Relaxed structures from a DFT study of a free-standing (101) film of 3 cation layers cut from polar orthorhombic (Pca21) ZrO2; polar axis c, bare, faces named by its polarization as cut

They can include metastable forms, forms that only their symmetry keeps from distorting, and reference structures, such as a clean host or a free molecule. Many lattices were held, and may come from another functional. Learned potentials proposed many of the starting structures, and made any amorphous part.

A film (12 O and 6 Zr atoms), relaxed in r2SCAN+rVV10:
18
Lattice="5.0622 0 0 0 7.3253 0 0 0 19.3" pbc="T T F"
O 2.013 5.949 7.002
O 4.678 3.142 7.428
O 2.114 2.118 7.859
Zr 1.078 4.359 7.93
Zr 1.397 0.169 8.032
O 5 6.055 8.383
Zr 3.697 2.514 9.072
O 2.578 4.371 9.397
O 0.077 1.056 9.648
O 2.553 7.285 9.653
O 0.054 3.972 9.904
Zr 3.996 5.83 10.229
O 2.692 2.287 10.918
Zr 1.233 0.847 11.268
Zr 1.553 3.984 11.372
O 0.518 6.224 11.443
O 3.016 5.201 11.873
O 0.616 2.393 12.298
